Relaxed structures from a DFT study of interstitial H in amorphous InGaZnO4 of low density (5.53 g/cm³)

They can include metastable forms and reference structures, such as a clean host or a free molecule. Learned potentials proposed many of the starting structures, and made any amorphous part.

A periodic cell (Ga24HIn24O96Zn24, charge +1), relaxed in r2SCAN:
169
Lattice="13.19 0 0 0 13.19 0 0 0 13.19" pbc="T T T"
O 1.671 3.64 0
In 8.034 4.736 0.13
Zn 8.385 7.661 0.114
In 11.407 4.695 0.336
O 11.291 11.7 0.312
O 5.555 0.944 0.389
Zn 12.873 7.729 0.358
Ga 3.118 7.19 0.472
Zn 9.405 12.606 0.548
O 0.337 0.719 0.556
Ga 5.717 9.397 0.57
O 9.923 1.271 0.675
O 4.434 3.857 0.659
O 9.699 8.898 0.701
O 7.406 3.018 1.245
O 4.588 8.034 1.159
Zn 11.766 1.237 1.422
O 7.693 6.417 1.548
O 0.639 11.164 1.624
O 9.774 4.66 1.668
Zn 1.404 4.404 1.757
O 2.362 6.201 1.802
O 3.325 12.536 1.811
O 12.745 4.713 1.993
Ga 12.031 11.311 1.953
O 8.733 11.637 2.026
Zn 1.456 12.975 1.983
In 6.436 1.293 2.21
O 13.12 7.818 2.241
O 6.706 9.194 2.225
In 9.189 2.667 2.381
Ga 4.208 3.873 2.469
In 8.974 9.656 2.496
In 5.972 7.1 2.635
O 11.234 2.435 2.954
O 11.565 12.801 2.957
O 2.533 3.581 3.086
Ga 1.401 7.083 3.097
O 11.104 10.154 3.081
O 5.182 5.26 3.164
O 6.07 12.643 3.191
In 9.097 5.84 3.316
O 8.181 1.175 3.361
O 5.385 2.693 3.396
Ga 4.27 12.339 3.366
O 0.875 0.817 3.526
Ga 11.962 4.064 3.512
Zn 11.85 8.443 3.542
O 9.646 7.929 3.68
Ga 6.082 9.95 3.864
In 8.105 12.405 3.852
Zn 12.233 1.08 4.08
O 8.358 3.919 4.098
O 4.42 10.668 4.096
Ga 6.521 4.391 4.216
O 2.27 8.299 4.195
O 10.926 5.327 4.328
O 7.207 6.298 4.32
O 3.668 0.503 4.435
O 7.778 10.348 4.433
O 0.95 5.898 4.519
Zn 11.118 11.591 4.524
H 9.28 8.071 4.579
O 5.46 8.323 4.574
Zn 1.641 4.081 4.715
Ga 1.96 0.907 4.932
O 12.998 3.338 4.927
Zn 3.648 9.187 5.188
In 4.734 2.064 5.343
O 12.521 8.038 5.301
O 9.441 12.066 5.486
Zn 12.198 6.093 5.582
Zn 1.305 7.554 5.643
Ga 6.58 7.372 5.734
O 5.855 3.736 5.809
O 11.663 1.09 5.902
O 2.486 2.558 5.863
O 12.144 10.945 5.958
Zn 9.014 3.713 6.082
O 8.118 8.244 6.327
O 1.658 12.907 6.3
Ga 12.234 2.747 6.53
In 8.419 10.442 6.714
O 8.183 5.326 6.837
In 10.014 0.309 6.947
O 8.69 1.94 6.938
O 4.898 0.816 6.983
O 5.526 6.645 7.005
In 11.906 9.069 6.97
O 10.798 3.736 7.098
O 10.796 6.788 7.11
O 3.453 9.536 7.122
O 6.524 11.14 7.186
Zn 6.319 4.896 7.306
O 13.087 5.296 7.333
In 0.019 12.044 7.317
Ga 8.95 6.907 7.376
O 1.304 7.594 7.497
Ga 1.98 2.858 7.668
In 3.186 12.991 7.72
O 10.073 9.597 7.784
O 0.24 2.313 7.914
Ga 11.37 5.24 8.004
O 2.441 4.524 8.153
Ga 2.033 9.129 8.201
O 0.294 10.032 8.156
Zn 5.112 10.228 8.2
Zn 6.833 12.724 8.155
O 8.841 12.3 8.28
Ga 1.324 5.976 8.392
O 11.62 13.033 8.391
Zn 5.146 2.041 8.493
Zn 4.96 7.373 8.708
O 3.088 1.778 8.765
O 5.488 3.912 8.822
In 8.235 2.25 8.934
O 3.978 11.617 9.01
O 1.325 12.683 8.992
O 6.583 1.041 9.235
O 8.902 7.323 9.167
O 5.884 8.928 9.349
O 3.211 6.726 9.376
O 8.231 4.209 9.512
Zn 3.855 4.859 9.494
Ga 10.001 8.891 9.518
In 13.036 0.93 9.559
O 11.218 5.234 9.823
O 11.728 8.127 9.816
In 10.063 12.479 10.047
O 5.939 6.266 10.097
O 1.935 9.121 10.082
Ga 6.587 4.598 10.241
O 0.792 6.351 10.195
O 9.449 1.31 10.254
In 13 9.807 10.318
O 11.067 10.648 10.318
In 7.26 7.837 10.545
Ga 2.907 1.832 10.642
Zn 9.432 5.29 10.609
In 2.625 11.676 10.578
Ga 12.207 6.542 10.661
O 1.076 1.953 10.934
Ga 2.27 7.346 10.895
O 8.89 9.276 10.945
O 3.667 3.479 10.966
O 11.73 0.489 11.162
O 3.43 0.298 11.441
O 0.686 11.431 11.445
In 10.342 2.045 11.931
O 6.641 3.94 11.911
O 8.368 6.355 11.871
O 9.013 11.827 11.965
O 3.248 6.127 12.146
Zn 7.518 10.641 12.06
O 9.788 4.046 12.196
In 10.472 10.068 12.329
Zn 12.687 12.602 12.434
Ga 3.253 4.319 12.536
O 12.063 6.352 12.482
O 6.879 8.738 12.506
O 12.545 9.298 12.454
O 3.201 10.861 12.453
Ga 0.599 2.26 12.686
O 1.814 8.147 12.73
O 12.077 2.809 12.942
Zn 5.818 2.671 12.953
In 1.341 10.204 13.116
O 5.933 11.108 13.172
In 4.357 12.508 13.152

A periodic cell (Ga24HIn24O96Zn24, charge +1), relaxed in HSE06:
169
Lattice="13.19 0 0 0 13.19 0 0 0 13.19" pbc="T T T"
O 1.665 3.638 0.005
In 8.031 4.731 0.129
Zn 8.4 7.656 0.101
In 11.401 4.686 0.341
O 11.297 11.688 0.306
O 5.589 0.925 0.388
Zn 12.855 7.732 0.359
Ga 3.126 7.197 0.471
Zn 9.411 12.59 0.546
O 0.332 0.724 0.552
Ga 5.738 9.381 0.561
O 9.925 1.26 0.673
O 4.415 3.825 0.661
O 9.696 8.918 0.685
O 4.613 8.018 1.145
O 7.414 3.019 1.249
Zn 11.759 1.224 1.429
O 7.702 6.41 1.541
O 0.644 11.162 1.596
Zn 1.404 4.433 1.75
O 9.772 4.654 1.67
O 2.353 6.234 1.804
O 3.341 12.553 1.811
Ga 12.042 11.311 1.945
O 12.736 4.704 1.986
O 8.745 11.632 2.044
Zn 1.461 12.975 1.979
In 6.439 1.3 2.211
O 13.116 7.827 2.242
O 6.72 9.184 2.217
In 9.188 2.667 2.382
Ga 4.21 3.864 2.468
In 8.986 9.659 2.481
In 5.986 7.088 2.62
O 11.228 2.444 2.949
O 11.593 12.806 2.945
O 2.534 3.616 3.085
O 5.208 5.247 3.132
Ga 1.396 7.103 3.104
O 11.112 10.164 3.081
O 6.075 12.664 3.2
O 8.189 1.163 3.336
In 9.089 5.832 3.305
O 5.372 2.676 3.392
Ga 4.281 12.343 3.365
O 0.888 0.803 3.544
Ga 11.954 4.074 3.508
Zn 11.853 8.45 3.543
O 9.627 7.932 3.658
Ga 6.083 9.93 3.849
In 8.094 12.405 3.849
Zn 12.246 1.102 4.075
O 8.351 3.916 4.096
O 4.434 10.666 4.076
Ga 6.522 4.39 4.211
O 2.241 8.312 4.219
O 10.915 5.341 4.305
O 7.205 6.292 4.31
O 3.673 0.493 4.445
O 7.762 10.355 4.434
O 0.927 5.909 4.506
Zn 11.113 11.615 4.511
H 9.258 8.071 4.551
O 5.458 8.31 4.551
Zn 1.622 4.088 4.708
Ga 1.97 0.893 4.945
O 12.98 3.342 4.923
Zn 3.637 9.204 5.181
In 4.717 2.069 5.336
O 12.488 8.059 5.325
O 9.426 12.062 5.484
Zn 12.128 6.118 5.607
Ga 6.569 7.365 5.72
Zn 1.274 7.524 5.651
O 5.826 3.74 5.788
O 11.649 1.096 5.892
O 2.476 2.555 5.862
O 12.155 11.01 5.959
Zn 9.002 3.703 6.107
O 8.111 8.23 6.308
O 1.676 12.91 6.323
Ga 12.228 2.742 6.528
In 8.41 10.415 6.685
O 8.151 5.312 6.843
In 10.026 0.296 6.944
In 11.907 9.158 6.94
O 4.87 0.846 6.978
O 8.713 1.927 6.972
O 5.518 6.66 7
O 10.804 3.732 7.102
O 10.761 6.743 7.111
O 3.45 9.551 7.126
O 6.559 11.125 7.234
Zn 6.277 4.898 7.294
O 13.072 5.318 7.346
In 0.041 12.065 7.335
Ga 8.929 6.889 7.364
O 1.348 7.581 7.5
Ga 1.978 2.855 7.667
In 3.196 13.006 7.737
O 10.072 9.594 7.761
O 0.238 2.317 7.91
Ga 11.363 5.228 8.021
O 0.296 10.038 8.142
O 2.419 4.521 8.157
Ga 2.036 9.126 8.198
Zn 5.108 10.231 8.225
Zn 6.897 12.703 8.201
O 8.885 12.315 8.3
Ga 1.311 5.975 8.401
O 11.642 13.052 8.385
Zn 5.157 2.038 8.497
Zn 4.969 7.364 8.728
O 3.083 1.785 8.774
O 5.482 3.913 8.831
In 8.257 2.224 8.958
O 3.958 11.627 9.019
O 1.327 12.706 9.004
O 8.883 7.344 9.14
O 6.595 1.041 9.235
O 3.221 6.713 9.404
O 5.876 8.927 9.376
O 8.231 4.173 9.529
Zn 3.835 4.839 9.497
Ga 10.004 8.873 9.497
In 13.041 0.947 9.559
O 11.215 5.238 9.835
O 11.723 8.127 9.835
O 5.979 6.266 10.09
O 1.911 9.103 10.072
In 10.093 12.484 10.054
Ga 6.591 4.591 10.243
O 0.787 6.351 10.201
O 9.45 1.295 10.289
In 13.003 9.8 10.312
O 11.085 10.657 10.313
In 7.275 7.837 10.538
Ga 2.899 1.837 10.646
Zn 9.434 5.243 10.631
In 2.624 11.713 10.59
Ga 12.205 6.541 10.672
O 1.074 1.951 10.943
Ga 2.267 7.343 10.897
O 8.915 9.264 10.934
O 3.655 3.476 10.977
O 11.743 0.497 11.154
O 3.44 0.314 11.449
O 0.689 11.419 11.432
In 10.347 2.034 11.948
O 6.636 3.949 11.918
O 8.382 6.342 11.871
Zn 7.515 10.641 12.049
O 9.023 11.81 11.961
O 9.784 4.023 12.218
O 3.235 6.119 12.162
In 10.479 10.067 12.308
O 12.552 9.296 12.445
O 3.188 10.898 12.45
Zn 12.692 12.598 12.426
Ga 3.244 4.315 12.543
O 12.056 6.341 12.491
O 6.899 8.738 12.493
Ga 0.592 2.265 12.69
O 1.843 8.165 12.722
O 12.074 2.817 12.93
Zn 5.82 2.668 12.96
In 1.346 10.204 13.095
O 5.919 11.09 13.159
In 4.368 12.511 13.157

A periodic cell (Ga24HIn24O96Zn24, charge -1), relaxed in r2SCAN:
169
Lattice="13.19 0 0 0 13.19 0 0 0 13.19" pbc="T T T"
O 1.676 3.652 0.028
O 5.97 11.116 0.009
In 8.031 4.768 0.141
Zn 8.373 7.682 0.14
O 5.616 0.938 0.326
O 11.345 11.728 0.316
In 11.405 4.722 0.406
Zn 12.838 7.769 0.393
Ga 3.126 7.179 0.462
O 0.354 0.739 0.551
O 9.651 8.982 0.618
Ga 5.712 9.4 0.569
Zn 9.445 12.59 0.603
O 9.943 1.276 0.707
O 4.444 3.806 0.671
O 7.434 3.025 1.222
O 4.571 8.046 1.16
Zn 11.775 1.201 1.465
O 7.63 6.414 1.511
O 0.712 11.193 1.606
O 9.766 4.689 1.71
Zn 1.401 4.435 1.779
O 2.362 6.224 1.808
O 3.347 12.607 1.77
Ga 12.104 11.309 1.947
Zn 1.475 13.019 1.971
O 12.747 4.735 2.058
O 8.784 11.579 2.067
In 6.464 1.317 2.161
O 13.144 7.855 2.244
O 6.688 9.172 2.216
In 9.21 2.706 2.407
Ga 4.215 3.855 2.475
In 5.96 7.099 2.625
In 9.058 9.582 2.55
O 11.607 12.832 2.902
O 11.256 2.445 2.99
O 2.537 3.589 3.095
Ga 1.408 7.124 3.107
O 11.196 10.167 3.057
O 6.064 12.683 3.15
O 5.176 5.255 3.16
O 8.195 1.179 3.317
Ga 4.273 12.368 3.327
O 5.395 2.675 3.371
In 9.129 5.915 3.367
O 9.819 7.83 3.354
O 0.89 0.837 3.532
Zn 11.711 8.305 3.487
Ga 11.993 4.058 3.582
Ga 6.044 9.927 3.829
In 8.073 12.408 3.828
O 4.398 10.69 4.034
Zn 12.241 1.046 4.105
O 8.36 3.955 4.101
Ga 6.535 4.424 4.218
O 2.238 8.356 4.203
O 7.173 6.321 4.337
O 3.665 0.512 4.415
O 10.906 5.239 4.444
O 7.709 10.36 4.414
O 0.966 5.923 4.509
Zn 11.017 11.572 4.459
O 5.395 8.332 4.579
Zn 1.677 4.135 4.734
Ga 1.972 0.948 4.938
O 13.062 3.349 4.973
Zn 3.597 9.257 5.185
In 4.756 2.051 5.314
O 12.505 8.056 5.297
O 9.409 12.174 5.441
H 10.058 9.606 5.474
Zn 1.227 7.584 5.639
Zn 12.089 6.167 5.651
O 5.827 3.738 5.778
Ga 6.467 7.346 5.752
O 11.687 1.145 5.913
O 2.531 2.591 5.865
O 12.226 11.175 5.861
Zn 9.051 3.734 6.095
O 1.704 12.971 6.325
In 8.487 10.263 6.519
Ga 12.271 2.776 6.563
O 7.882 8.172 6.573
In 11.625 9.323 6.667
In 10.057 0.327 6.925
O 4.929 0.809 6.949
O 8.723 1.971 6.919
O 8.108 5.263 6.867
O 5.361 6.572 6.963
O 10.698 6.731 7.138
O 3.418 9.754 7.084
O 10.835 3.731 7.176
O 6.678 11.08 7.228
Zn 6.242 4.869 7.299
In 0.08 12.07 7.338
O 13.086 5.4 7.378
Ga 8.867 6.836 7.415
O 1.593 7.56 7.453
Ga 2.035 2.855 7.675
In 3.253 12.957 7.713
O 0.291 2.334 7.934
O 10.039 9.672 7.955
Ga 11.377 5.258 8.062
Ga 2.001 9.203 8.126
O 0.233 10.006 8.075
O 2.451 4.519 8.206
Zn 5.183 10.243 8.189
Zn 6.952 12.663 8.191
Ga 1.369 6.008 8.404
O 8.924 12.511 8.366
O 11.692 13.069 8.403
Zn 5.191 1.997 8.48
Zn 4.95 7.346 8.684
O 3.13 1.76 8.767
O 5.492 3.87 8.835
In 8.294 2.188 8.928
O 4.104 11.664 9.045
O 1.393 12.663 9.001
O 6.614 1.008 9.23
O 8.906 7.218 9.232
O 3.249 6.699 9.449
O 5.804 8.904 9.384
O 8.284 4.149 9.544
Zn 3.879 4.839 9.544
Ga 9.974 8.792 9.547
In 13.095 0.94 9.57
O 11.251 5.232 9.882
O 5.994 6.237 10.021
O 11.685 8.143 9.987
O 1.953 9.186 10.022
In 10.113 12.539 10.098
Ga 6.633 4.569 10.213
O 0.803 6.424 10.193
In 13.005 9.829 10.269
O 9.435 1.342 10.365
O 11.155 10.766 10.417
Ga 2.944 1.811 10.643
Zn 9.434 5.322 10.62
In 7.239 7.843 10.552
In 2.682 11.625 10.56
Ga 12.23 6.543 10.722
O 1.118 1.975 10.946
Ga 2.295 7.392 10.894
O 8.864 9.311 10.916
O 3.7 3.449 10.998
O 11.784 0.563 11.18
O 3.447 0.273 11.437
O 0.736 11.442 11.431
O 6.619 4.001 11.917
O 8.367 6.383 11.883
In 10.365 2.093 11.989
O 9.033 11.851 12.006
Zn 7.569 10.626 12.091
O 9.801 4.094 12.238
O 3.271 6.095 12.164
In 10.51 10.107 12.317
Zn 12.72 12.606 12.411
O 12.12 6.341 12.539
O 6.851 8.736 12.492
O 12.607 9.325 12.477
O 3.256 10.837 12.451
Ga 3.267 4.301 12.559
Ga 0.604 2.279 12.693
O 1.891 8.169 12.669
Zn 5.846 2.675 12.915
O 12.099 2.859 12.969
In 1.371 10.211 13.095
In 4.396 12.507 13.128

A periodic cell (Ga24HIn24O96Zn24, charge -1), relaxed in HSE06:
169
Lattice="13.19 0 0 0 13.19 0 0 0 13.19" pbc="T T T"
O 1.673 3.65 0.032
In 8.025 4.761 0.14
Zn 8.4 7.677 0.122
O 5.648 0.918 0.327
O 11.35 11.718 0.316
In 11.399 4.713 0.407
Zn 12.737 7.791 0.426
O 0.345 0.747 0.547
Ga 3.137 7.188 0.454
O 9.685 8.977 0.605
Ga 5.739 9.383 0.563
Zn 9.452 12.578 0.601
O 9.951 1.268 0.704
O 4.43 3.776 0.666
O 4.605 8.024 1.143
O 7.439 3.028 1.228
Zn 11.77 1.186 1.473
O 7.647 6.408 1.501
O 0.717 11.19 1.579
O 9.769 4.682 1.714
Zn 1.404 4.472 1.769
O 2.343 6.271 1.803
O 3.364 12.622 1.771
Ga 12.116 11.307 1.943
O 12.74 4.725 2.046
Zn 1.481 13.017 1.964
O 8.787 11.568 2.074
In 6.469 1.317 2.161
O 6.704 9.159 2.21
O 13.112 7.859 2.26
In 9.208 2.709 2.409
Ga 4.224 3.841 2.469
In 9.078 9.582 2.528
In 5.981 7.085 2.607
O 11.633 12.83 2.903
O 11.253 2.453 2.985
O 2.544 3.626 3.085
O 5.212 5.236 3.121
Ga 1.393 7.151 3.111
O 11.2 10.177 3.058
O 6.071 12.698 3.16
O 8.208 1.163 3.283
O 9.803 7.834 3.341
Ga 4.285 12.368 3.326
O 5.378 2.647 3.363
In 9.129 5.914 3.352
O 0.906 0.825 3.545
Zn 11.696 8.316 3.519
Ga 11.987 4.07 3.574
Ga 6.05 9.909 3.817
In 8.071 12.404 3.823
O 4.412 10.682 4.011
Zn 12.255 1.067 4.099
O 8.358 3.953 4.098
Ga 6.543 4.426 4.214
O 2.199 8.377 4.225
O 7.175 6.315 4.325
O 3.671 0.491 4.43
O 10.901 5.256 4.421
O 7.696 10.37 4.417
O 0.963 5.934 4.494
Zn 11.018 11.586 4.458
O 5.398 8.317 4.556
Zn 1.665 4.139 4.718
Ga 1.982 0.926 4.95
O 13.048 3.361 4.969
Zn 3.589 9.265 5.17
In 4.741 2.051 5.305
O 12.471 8.064 5.338
O 9.401 12.19 5.432
H 10.054 9.63 5.471
Zn 1.198 7.558 5.649
Zn 12.022 6.183 5.683
Ga 6.46 7.337 5.736
O 5.801 3.739 5.751
O 11.68 1.156 5.904
O 2.522 2.581 5.862
O 12.222 11.213 5.877
Zn 9.039 3.723 6.12
O 1.716 12.961 6.343
In 8.481 10.229 6.5
Ga 12.271 2.775 6.559
O 7.881 8.152 6.55
In 11.639 9.378 6.676
In 10.068 0.325 6.915
O 4.902 0.835 6.945
O 8.077 5.245 6.871
O 8.74 1.962 6.951
O 5.361 6.583 6.96
O 3.425 9.727 7.087
O 10.843 3.725 7.181
O 10.663 6.683 7.159
Zn 6.202 4.863 7.284
O 6.715 11.058 7.267
O 13.069 5.415 7.397
Ga 8.84 6.812 7.414
In 0.092 12.083 7.354
O 1.585 7.558 7.462
Ga 2.035 2.86 7.671
In 3.254 12.981 7.728
O 0.293 2.343 7.928
O 10.042 9.656 7.948
Ga 11.373 5.239 8.086
Ga 2.002 9.199 8.124
O 0.239 10.025 8.07
O 2.432 4.523 8.205
Zn 5.181 10.242 8.205
Zn 7.006 12.644 8.217
Ga 1.355 6.013 8.415
O 8.967 12.546 8.389
O 11.714 13.092 8.394
Zn 5.202 1.995 8.484
Zn 4.955 7.338 8.698
O 3.126 1.773 8.771
O 5.484 3.873 8.84
In 8.311 2.161 8.951
O 4.071 11.662 9.038
O 1.393 12.693 9.012
O 6.625 1.002 9.223
O 8.881 7.22 9.218
O 5.813 8.898 9.395
Zn 3.859 4.829 9.546
O 3.248 6.697 9.463
Ga 9.969 8.76 9.528
In 13.1 0.96 9.567
O 8.279 4.117 9.554
O 11.249 5.241 9.902
O 6.013 6.233 10.024
O 11.683 8.15 9.997
O 1.927 9.175 10.01
In 10.144 12.554 10.106
Ga 6.633 4.562 10.213
O 0.798 6.425 10.206
In 13.007 9.831 10.264
O 9.438 1.335 10.398
O 11.185 10.797 10.429
Ga 2.938 1.818 10.644
Zn 9.431 5.277 10.638
In 7.246 7.836 10.552
In 2.678 11.667 10.569
Ga 12.229 6.552 10.737
Ga 2.292 7.401 10.894
O 8.89 9.298 10.908
O 1.119 1.971 10.953
O 3.689 3.45 11.003
O 11.798 0.576 11.171
O 3.469 0.292 11.435
O 0.739 11.434 11.421
O 6.624 3.994 11.916
O 8.371 6.367 11.881
In 10.371 2.088 12.004
O 9.04 11.836 12.002
Zn 7.563 10.63 12.074
O 3.26 6.085 12.177
O 9.791 4.075 12.26
In 10.512 10.113 12.297
O 3.239 10.883 12.443
Zn 12.719 12.602 12.401
O 6.879 8.736 12.483
O 12.616 9.322 12.474
Ga 3.26 4.296 12.563
O 12.083 6.347 12.551
O 1.953 8.204 12.645
Ga 0.597 2.285 12.695
Zn 5.849 2.67 12.923
O 12.098 2.877 12.94
In 1.375 10.208 13.072
In 4.405 12.511 13.132
O 5.954 11.095 13.181

A periodic cell (Ga24HIn24O96Zn24, charge +1), relaxed in r2SCAN:
169
Lattice="13.19 0 0 0 13.19 0 0 0 13.19" pbc="T T T"
O 1.664 3.656 0.033
O 5.902 11.093 0.02
Zn 8.528 7.653 0.118
In 8.034 4.75 0.165
O 5.633 0.904 0.345
O 11.306 11.675 0.324
In 11.417 4.693 0.36
Ga 3.139 7.198 0.47
Zn 12.107 7.919 0.548
O 0.348 0.716 0.565
Ga 5.781 9.383 0.631
Zn 9.447 12.578 0.605
O 9.935 1.244 0.691
O 4.432 3.753 0.669
O 10.012 8.759 0.687
O 4.648 8.001 1.155
O 7.418 3.028 1.266
Zn 11.776 1.219 1.443
O 7.729 6.446 1.535
O 0.657 11.147 1.605
O 9.789 4.68 1.701
Zn 1.418 4.487 1.766
O 2.283 6.308 1.808
O 3.347 12.602 1.838
O 12.746 4.727 2.018
Ga 12.058 11.274 1.969
O 8.721 11.474 1.978
Zn 1.463 12.958 1.981
In 6.464 1.286 2.187
O 12.899 7.845 2.284
O 6.748 9.174 2.294
In 9.212 2.686 2.393
Ga 4.223 3.817 2.474
In 9.067 9.516 2.511
In 5.993 7.07 2.61
O 11.596 12.814 2.918
O 11.256 2.439 2.97
O 2.537 3.619 3.089
O 5.211 5.22 3.114
Ga 1.249 7.172 3.059
O 11.12 10.175 3.13
O 6.085 12.651 3.182
O 8.244 1.109 3.274
O 5.409 2.655 3.413
In 9.14 5.898 3.351
Ga 4.291 12.35 3.38
O 0.907 0.813 3.532
Ga 11.984 4.067 3.54
O 9.651 7.905 3.706
Zn 11.617 8.332 3.654
In 8.114 12.345 3.78
Ga 6.095 9.922 3.923
Zn 12.268 1.082 4.074
O 8.375 3.915 4.094
O 4.433 10.665 4.081
Ga 6.535 4.355 4.19
O 2.164 8.369 4.164
O 7.176 6.264 4.317
O 10.916 5.261 4.416
O 3.698 0.489 4.493
O 0.899 5.936 4.496
Zn 11.114 11.636 4.502
O 5.411 8.3 4.591
O 7.747 10.376 4.564
Zn 1.656 4.139 4.71
Ga 1.986 0.945 4.938
O 13.043 3.344 4.942
Zn 3.572 9.228 5.145
In 4.764 2.053 5.379
O 12.49 8.043 5.369
H 8.683 8.131 5.356
O 9.45 12.168 5.449
Zn 12.171 6.1 5.641
Zn 1.28 7.557 5.636
Ga 6.48 7.282 5.704
O 5.827 3.765 5.796
O 11.716 1.104 5.9
O 2.521 2.594 5.873
Zn 9.075 3.723 6.045
O 12.118 11.047 5.971
O 8.154 8.134 6.2
O 1.674 12.957 6.316
Ga 12.283 2.759 6.542
In 8.447 10.665 6.746
O 8.157 5.27 6.825
In 10.034 0.396 6.923
O 8.678 1.984 6.928
In 11.893 9.18 6.942
O 4.949 0.826 7.041
O 5.576 6.655 7.102
O 3.452 9.609 7.086
O 10.831 3.699 7.156
O 10.774 6.708 7.153
O 6.514 11.178 7.249
Zn 6.305 4.859 7.324
In 0.025 12.121 7.318
O 13.112 5.314 7.377
Ga 8.957 6.786 7.411
O 1.389 7.6 7.488
Ga 2.007 2.896 7.678
O 10.017 9.612 7.716
In 3.196 13.012 7.738
O 0.276 2.33 7.931
Ga 11.41 5.204 8.068
O 0.293 10.073 8.112
O 2.453 4.554 8.206
Ga 2.039 9.178 8.162
Zn 5.099 10.242 8.23
O 8.842 12.37 8.24
Zn 6.768 12.804 8.161
Ga 1.339 6.017 8.436
O 11.617 13.105 8.392
Zn 5.141 2.077 8.561
O 3.101 1.8 8.776
Zn 4.971 7.398 8.794
In 8.255 2.306 8.931
O 5.496 3.952 8.871
O 3.985 11.647 9.03
O 1.323 12.711 9.004
O 8.818 7.413 9.105
O 6.607 1.105 9.28
O 3.224 6.749 9.43
O 5.876 8.97 9.413
O 8.253 4.263 9.526
Ga 9.986 8.912 9.466
In 13.044 0.962 9.585
Zn 3.851 4.878 9.567
O 11.71 8.155 9.773
O 11.247 5.258 9.882
O 1.942 9.197 10.033
In 10.084 12.527 10.014
O 9.478 1.351 10.235
O 5.952 6.314 10.176
O 0.784 6.436 10.231
O 11.066 10.686 10.24
Ga 6.613 4.649 10.275
In 13.001 9.827 10.272
In 7.28 7.882 10.6
In 2.614 11.673 10.59
Ga 2.903 1.838 10.654
Zn 9.48 5.244 10.687
Ga 12.198 6.615 10.715
Ga 2.293 7.411 10.919
O 8.941 9.277 10.943
O 1.077 1.979 10.959
O 3.683 3.467 10.992
O 11.733 0.484 11.179
O 3.432 0.308 11.441
O 0.661 11.424 11.434
O 6.654 3.963 11.933
O 8.4 6.364 11.871
In 10.347 2.024 11.958
O 9.032 11.847 11.973
Zn 7.506 10.736 12.146
O 9.773 4.011 12.246
O 3.269 6.085 12.184
In 10.476 10.121 12.258
O 12.537 9.283 12.409
O 11.878 6.421 12.514
O 3.16 10.922 12.481
Zn 12.703 12.601 12.453
Ga 3.262 4.297 12.568
O 2.026 8.239 12.625
O 7.028 8.795 12.601
Ga 0.608 2.271 12.719
Zn 5.845 2.646 12.926
O 12.08 2.812 12.956
In 1.309 10.151 13.09
In 4.342 12.521 13.164
